Relaxed structures from a DFT study of SiMe2(NMe2)2 adsorbed on bare monoclinic ZrO2(-111)

They can include metastable forms and reference structures, such as a clean host or a free molecule. Learned potentials proposed many of the starting structures, and made any amorphous part.

A slab (C6H18N2O72SiZr36), relaxed in r2SCAN+rVV10 with the first 36 atoms held:
135
Lattice="11.9703 0 0 -4.9808 11.1149 0 0 0 30" pbc="T T F"
O 8.003 3.232 5
O 2.352 6.937 5
O -3.298 10.642 5
O 10.682 0.442 5.446
O 5.032 4.147 5.446
O -0.619 7.852 5.446
O 4.436 0.532 5.537
O -1.214 4.237 5.537
O 5.106 7.942 5.537
O 8.232 0.659 5.926
Zr 9.528 2.347 5.899
O 2.582 4.364 5.926
Zr 3.877 6.052 5.899
O -3.069 8.069 5.926
Zr -1.773 9.757 5.899
O 1.8 2.027 6.142
O 8.12 5.732 6.142
O 2.47 9.437 6.142
Zr 3.832 2.599 6.155
Zr -1.819 6.304 6.155
Zr 4.501 10.009 6.155
Zr 6.307 0.128 6.431
Zr 0.589 0.353 6.428
Zr 0.657 3.833 6.431
Zr 6.909 4.058 6.428
Zr 6.976 7.538 6.431
Zr 1.258 7.763 6.428
O 5.876 2.143 6.948
O 0.226 5.848 6.948
O 6.546 9.553 6.948
O -0.562 2.257 7.149
O 5.758 5.962 7.149
O 0.108 9.667 7.149
O 8.593 3.098 7.498
O 2.943 6.803 7.498
O -2.708 10.508 7.498
O 3.77 2.951 8.146
O -1.876 6.649 8.138
O 4.447 10.369 8.136
O 6.686 0.222 8.517
O 1.049 3.917 8.514
O 7.364 7.619 8.508
O 0.244 0.303 8.74
O 6.564 4.008 8.734
O 0.908 7.71 8.743
Zr -0.101 5.768 9.047
Zr 6.211 9.477 9.047
Zr 5.527 2.079 9.071
O 4.248 0.469 9.225
O -1.4 4.177 9.203
O 4.923 7.884 9.204
Zr -0.276 2.294 9.279
Zr 6.043 5.991 9.284
Zr 0.389 9.706 9.308
Zr 8.618 3.606 9.517
Zr 2.966 7.314 9.505
Zr -2.681 11.002 9.519
O 9.741 1.724 9.599
O 4.088 5.434 9.592
O -1.573 9.12 9.584
Zr 8.446 0.133 9.748
Zr 2.827 3.828 9.786
Zr -2.851 7.526 9.752
O 2.455 9.31 10.05
O 1.776 1.887 10.087
O 8.097 5.589 10.077
O 7.297 1.984 10.304
O 1.65 5.68 10.299
O -4.011 9.374 10.296
O 4.578 2.962 10.693
O -1.082 6.641 10.67
O 5.232 10.352 10.665
O -0.268 2.801 11.305
O 6.063 6.488 11.308
O 0.382 10.141 11.332
O 3.243 7.361 11.639
O 8.892 3.638 11.666
O -2.405 11.013 11.658
O 8.112 0.052 11.85
O 2.472 3.771 11.893
O -3.186 7.449 11.856
Zr 1.42 1.82 12.324
Zr 2.102 9.242 12.335
Zr 7.672 2.06 12.38
Zr 7.745 5.536 12.379
Zr 2.026 5.783 12.371
Zr -3.617 9.458 12.373
Zr -1.143 6.991 12.65
Zr 5.175 10.709 12.642
O 0.217 0.16 12.664
O 6.55 3.857 12.734
O 0.887 7.564 12.693
Zr 4.496 3.296 12.769
O 5.736 1.512 12.889
Zr -1.186 3.541 12.91
O 0.103 5.23 12.898
Zr 5.123 7.271 12.885
O 6.429 8.949 12.884
Zr -0.538 10.952 12.991
O 3.264 1.72 13.274
O 9.548 1.66 13.28
O 3.891 5.437 13.292
O -1.759 9.037 13.311
O -2.35 5.447 13.376
O 3.986 9.16 13.356
O 0.347 2.651 13.804
O 6.654 6.392 13.805
O 1.082 10.064 13.788
H 6.954 0.439 15.075
H 2.148 1.066 15.22
H 2.413 3.031 15.215
H 7.331 2.164 15.29
N 4.547 3.195 15.315
H 5.227 5.187 15.343
H 3.049 4.664 15.419
H -2.801 10.417 15.412
N 4.079 0.195 15.482
H 6.507 4.019 15.54
C 2.623 0.245 15.748
C 6.835 1.299 15.738
C 3.178 3.622 15.714
H -0.827 9.223 15.726
C 5.48 4.242 15.816
Si 5.024 1.62 16.047
H 0.688 10.03 16.094
C -0.39 10.107 16.194
H 7.358 1.094 16.675
H 2.412 0.337 16.82
H 3.038 3.56 16.8
H 5.411 4.357 16.904
H -0.679 10.127 17.251
C 4.735 1.747 17.896
H 3.683 1.794 18.182
H 5.229 2.629 18.31
H 5.173 0.879 18.393

A slab (C6H18N2O72SiZr36), relaxed in r2SCAN+rVV10 with the first 36 atoms held:
135
Lattice="11.9703 0 0 -4.9808 11.1149 0 0 0 30" pbc="T T F"
O 8.003 3.232 5
O 2.352 6.937 5
O -3.298 10.642 5
O 10.682 0.442 5.446
O 5.032 4.147 5.446
O -0.619 7.852 5.446
O 4.436 0.532 5.537
O -1.214 4.237 5.537
O 5.106 7.942 5.537
O 8.232 0.659 5.926
Zr 9.528 2.347 5.899
O 2.582 4.364 5.926
Zr 3.877 6.052 5.899
O -3.069 8.069 5.926
Zr -1.773 9.757 5.899
O 1.8 2.027 6.142
O 8.12 5.732 6.142
O 2.47 9.437 6.142
Zr 3.832 2.599 6.155
Zr -1.819 6.304 6.155
Zr 4.501 10.009 6.155
Zr 6.307 0.128 6.431
Zr 0.589 0.353 6.428
Zr 0.657 3.833 6.431
Zr 6.909 4.058 6.428
Zr 6.976 7.538 6.431
Zr 1.258 7.763 6.428
O 5.876 2.143 6.948
O 0.226 5.848 6.948
O 6.546 9.553 6.948
O -0.562 2.257 7.149
O 5.758 5.962 7.149
O 0.108 9.667 7.149
O 8.593 3.098 7.498
O 2.943 6.803 7.498
O -2.708 10.508 7.498
O 3.767 2.943 8.144
O -1.878 6.645 8.139
O 4.446 10.363 8.135
O 6.684 0.213 8.518
O 1.048 3.918 8.512
O 7.363 7.62 8.51
O 0.245 0.3 8.739
O 6.562 4.011 8.729
O 0.91 7.71 8.742
Zr -0.099 5.768 9.048
Zr 6.211 9.475 9.047
Zr 5.528 2.078 9.066
O -1.396 4.177 9.206
O 4.922 7.884 9.206
O 4.255 0.467 9.252
Zr -0.274 2.29 9.278
Zr 6.039 5.992 9.284
Zr 0.39 9.701 9.319
Zr 8.62 3.606 9.508
Zr 2.963 7.314 9.512
Zr -2.68 11.003 9.52
O 9.745 1.718 9.595
O 4.084 5.437 9.585
O -1.579 9.122 9.573
Zr 8.447 0.126 9.745
Zr 2.819 3.834 9.78
Zr -2.85 7.528 9.751
O 1.779 1.884 10.082
O 8.094 5.588 10.076
O 2.451 9.306 10.067
O 7.309 1.985 10.279
O 1.648 5.682 10.305
O -4.009 9.38 10.3
O 4.574 2.986 10.674
O -1.074 6.655 10.669
O 5.233 10.347 10.664
O -0.263 2.794 11.3
O 6.054 6.485 11.313
O 0.352 10.066 11.356
O 8.899 3.631 11.656
O 3.242 7.346 11.653
O -2.405 11.03 11.676
O 8.107 0.045 11.843
O 2.472 3.762 11.882
O -3.194 7.444 11.85
Zr 1.421 1.822 12.327
Zr 7.672 2.057 12.355
Zr 7.749 5.534 12.366
Zr 2.034 5.772 12.389
Zr 2.083 9.243 12.367
Zr -3.62 9.453 12.373
Zr -1.139 6.989 12.65
Zr 5.17 10.702 12.641
O 0.211 0.154 12.652
O 5.703 1.482 12.689
Zr 4.511 3.273 12.734
O 6.55 3.852 12.691
O 0.902 7.557 12.766
Zr -1.193 3.539 12.898
O 0.101 5.217 12.877
Zr 5.121 7.255 12.9
O 6.431 8.937 12.896
Zr -0.548 10.963 12.998
O 9.541 1.648 13.274
O 3.256 1.75 13.335
O 3.884 5.403 13.318
O -1.747 9.014 13.286
O -2.351 5.445 13.368
O 3.984 9.153 13.359
O 0.327 2.636 13.796
O 6.658 6.368 13.807
O 1.087 10.142 13.815
H 7.283 2.827 14.829
H 1.76 0.455 15.04
H 6.558 1.187 14.986
N 5.223 2.828 15.264
H 1.902 2.969 15.299
H 6.044 4.777 15.258
H -2.697 9.873 15.277
C 6.557 2.209 15.374
N 3.823 0.174 15.515
C -2.588 10.902 15.627
C 5.327 4.196 15.841
H 4.369 4.707 15.774
H -0.497 9.311 15.776
Si 4.006 1.858 16.154
C 2.41 2.796 16.248
H 0.683 10.517 16.244
C -0.377 10.278 16.267
H 6.91 2.193 16.413
H 2.6 3.756 16.734
H -2.937 10.935 16.668
H 1.708 2.259 16.89
H 5.658 4.167 16.887
H -0.719 10.197 17.305
C 4.6 1.687 17.926
H 5.555 1.176 18.047
H 4.682 2.672 18.389
H 3.859 1.129 18.506

A slab (C6H18N2O72SiZr36), relaxed in r2SCAN+rVV10 with the first 36 atoms held:
135
Lattice="11.9703 0 0 -4.9808 11.1149 0 0 0 30" pbc="T T F"
O 8.003 3.232 5
O 2.352 6.937 5
O -3.298 10.642 5
O 10.682 0.442 5.446
O 5.032 4.147 5.446
O -0.619 7.852 5.446
O 4.436 0.532 5.537
O -1.214 4.237 5.537
O 5.106 7.942 5.537
O 8.232 0.659 5.926
Zr 9.528 2.347 5.899
O 2.582 4.364 5.926
Zr 3.877 6.052 5.899
O -3.069 8.069 5.926
Zr -1.773 9.757 5.899
O 1.8 2.027 6.142
O 8.12 5.732 6.142
O 2.47 9.437 6.142
Zr 3.832 2.599 6.155
Zr -1.819 6.304 6.155
Zr 4.501 10.009 6.155
Zr 6.307 0.128 6.431
Zr 0.589 0.353 6.428
Zr 0.657 3.833 6.431
Zr 6.909 4.058 6.428
Zr 6.976 7.538 6.431
Zr 1.258 7.763 6.428
O 5.876 2.143 6.948
O 0.226 5.848 6.948
O 6.546 9.553 6.948
O -0.562 2.257 7.149
O 5.758 5.962 7.149
O 0.108 9.667 7.149
O 8.593 3.098 7.498
O 2.943 6.803 7.498
O -2.708 10.508 7.498
O 3.77 2.934 8.136
O -1.881 6.66 8.131
O 4.444 10.361 8.136
O 6.69 0.213 8.522
O 1.044 3.918 8.508
O 7.363 7.627 8.514
O 0.242 0.301 8.737
O 6.562 4.007 8.732
O 0.912 7.727 8.748
Zr 5.547 2.069 9.045
Zr -0.105 5.777 9.036
Zr 6.216 9.48 9.048
O -1.397 4.173 9.199
O 4.926 7.882 9.204
O 4.261 0.465 9.256
Zr -0.275 2.29 9.284
Zr 6.044 5.994 9.29
Zr 0.381 9.719 9.374
Zr 8.62 3.608 9.524
Zr 2.968 7.304 9.493
Zr -2.681 11.01 9.524
O 9.74 1.722 9.597
O 4.087 5.431 9.587
O -1.57 9.129 9.607
Zr 8.452 0.143 9.745
Zr 2.797 3.839 9.745
Zr -2.861 7.536 9.753
O 1.782 1.884 10.071
O 8.093 5.589 10.07
O 2.466 9.296 10.078
O 7.29 1.981 10.303
O 1.651 5.703 10.282
O -4 9.4 10.318
O 4.585 2.972 10.644
O -1.11 6.627 10.629
O 5.236 10.359 10.649
O -0.26 2.791 11.306
O 6.055 6.488 11.318
O 0.432 10.127 11.428
O 8.906 3.624 11.662
O 3.266 7.363 11.652
O -2.363 11.05 11.692
O 8.107 0.044 11.838
O 2.449 3.792 11.814
O -3.222 7.435 11.846
Zr 2.154 9.175 12.264
Zr 1.432 1.847 12.354
Zr 7.659 2.027 12.394
Zr 7.767 5.53 12.374
Zr 2.037 5.771 12.377
Zr -3.58 9.468 12.401
O 0.234 0.164 12.608
Zr 4.535 3.35 12.611
Zr -1.134 6.973 12.593
O 0.893 7.564 12.588
Zr 5.203 10.734 12.619
O 6.559 3.853 12.656
Zr -1.193 3.541 12.905
O 0.121 5.211 12.859
Zr 5.161 7.27 12.92
O 6.456 8.949 12.907
O 5.779 1.487 13.026
O -1.623 8.943 13.092
Zr -0.688 10.986 13.119
O 3.327 1.867 13.223
O 9.546 1.642 13.282
O 3.923 5.359 13.253
O 4.008 9.202 13.298
O -2.337 5.434 13.366
O 0.337 2.648 13.806
O 6.669 6.359 13.815
O 1.138 9.949 14.012
H -2.957 9.047 14.889
N -1.9 10.882 14.888
H 2.05 5.753 15.193
H 0.59 6.762 15.193
N 2.405 7.829 15.343
C -2.908 9.999 15.43
H -3.906 10.473 15.432
H 4.022 1.551 15.544
H 4.187 6.712 15.46
Si 1.635 9.412 15.492
H 3.704 10.804 15.54
C 1.588 6.657 15.62
H 4.389 8.481 15.616
H 2.259 1.568 15.695
C 3.153 0.931 15.768
C 3.75 7.636 15.869
H -0.61 8.619 16.223
C 2.843 10.643 16.192
H 7.317 0.491 16.303
H -2.704 9.721 16.476
H 1.471 6.458 16.696
C 0.197 9.213 16.654
H 3.243 0.609 16.816
H -0.226 10.181 16.923
H 3.769 7.515 16.964
H 3.214 10.35 17.177
H 0.53 8.719 17.572

A slab (C6H18N2O72SiZr36), relaxed in r2SCAN+rVV10 with the first 36 atoms held:
135
Lattice="11.9703 0 0 -4.9808 11.1149 0 0 0 30" pbc="T T F"
O 8.003 3.232 5
O 2.352 6.937 5
O -3.298 10.642 5
O 10.682 0.442 5.446
O 5.032 4.147 5.446
O -0.619 7.852 5.446
O 4.436 0.532 5.537
O -1.214 4.237 5.537
O 5.106 7.942 5.537
O 8.232 0.659 5.926
Zr 9.528 2.347 5.899
O 2.582 4.364 5.926
Zr 3.877 6.052 5.899
O -3.069 8.069 5.926
Zr -1.773 9.757 5.899
O 1.8 2.027 6.142
O 8.12 5.732 6.142
O 2.47 9.437 6.142
Zr 3.832 2.599 6.155
Zr -1.819 6.304 6.155
Zr 4.501 10.009 6.155
Zr 6.307 0.128 6.431
Zr 0.589 0.353 6.428
Zr 0.657 3.833 6.431
Zr 6.909 4.058 6.428
Zr 6.976 7.538 6.431
Zr 1.258 7.763 6.428
O 5.876 2.143 6.948
O 0.226 5.848 6.948
O 6.546 9.553 6.948
O -0.562 2.257 7.149
O 5.758 5.962 7.149
O 0.108 9.667 7.149
O 8.593 3.098 7.498
O 2.943 6.803 7.498
O -2.708 10.508 7.498
O 3.767 2.942 8.142
O -1.872 6.675 8.125
O 4.453 10.377 8.131
O 6.689 0.22 8.519
O 1.05 3.919 8.51
O 7.362 7.627 8.508
O 0.249 0.31 8.733
O 6.558 4.006 8.731
O 0.906 7.719 8.753
Zr 5.539 2.077 9.047
Zr 6.209 9.478 9.042
Zr -0.095 5.776 9.051
O 4.259 0.465 9.248
O -1.401 4.173 9.167
O 4.923 7.88 9.197
Zr -0.273 2.298 9.28
Zr 6.044 5.998 9.283
Zr 0.392 9.718 9.368
Zr 8.623 3.613 9.512
Zr 2.961 7.284 9.498
Zr -2.677 11.023 9.52
O 9.748 1.725 9.61
O 4.095 5.426 9.589
O -1.558 9.135 9.645
Zr 8.455 0.145 9.735
Zr -2.853 7.53 9.736
Zr 2.79 3.851 9.774
O 2.49 9.29 10.032
O 1.778 1.893 10.084
O 8.092 5.59 10.055
O 7.295 1.984 10.295
O 1.655 5.692 10.3
O -3.997 9.409 10.289
O -1.147 6.582 10.63
O 4.568 2.958 10.665
O 5.24 10.352 10.651
O -0.249 2.858 11.294
O 6.082 6.517 11.306
O 0.493 10.178 11.411
O 8.904 3.635 11.649
O 3.287 7.358 11.664
O -2.365 11.082 11.71
O 8.119 0.04 11.832
O -3.215 7.448 11.831
O 2.443 3.811 11.858
Zr 2.194 9.173 12.222
O 0.844 7.583 12.339
Zr 1.421 1.883 12.357
Zr 7.673 2.037 12.375
Zr 7.769 5.527 12.358
Zr -3.61 9.47 12.351
Zr 2.042 5.812 12.466
O 0.226 0.191 12.579
Zr 4.525 3.333 12.636
Zr -1.15 7.025 12.594
Zr 5.203 10.746 12.621
O 6.558 3.838 12.66
Zr -1.197 3.581 12.892
O 0.115 5.273 12.929
Zr 5.181 7.266 12.914
O 6.471 8.965 12.946
O 5.796 1.441 12.981
Zr -0.652 11.021 13.057
O 4.001 5.324 13.208
O -1.722 9.028 13.152
O 9.55 1.658 13.263
O 3.296 1.84 13.286
O -2.345 5.447 13.34
O 4.027 9.194 13.284
O 0.317 2.68 13.804
O 6.688 6.354 13.805
O 1.218 9.599 14.026
H -0.879 6.834 15.005
N 2.224 7.066 14.961
H -2.959 10.204 15.046
H 0.793 5.493 15.213
H 4.246 6.495 15.23
H 3.952 8.278 15.222
Si 1.108 8.504 15.242
N -1.026 11.031 15.15
H 2.038 0.836 15.399
H 2.484 5.02 15.408
C 3.568 7.306 15.529
H -1.34 8.486 15.503
C 1.754 5.814 15.604
C -0.566 7.725 15.565
C -2.407 10.999 15.569
H 5.745 0.872 15.679
H 4.315 1.929 15.752
C 4.681 0.896 15.925
H 3.548 7.287 16.625
H -0.531 7.357 16.596
H -2.498 10.769 16.644
H 1.68 5.92 16.696
H 2.549 9.881 16.736
C 1.637 9.291 16.843
H 4.581 0.712 17.007
H 0.846 9.961 17.182
H 1.801 8.546 17.626
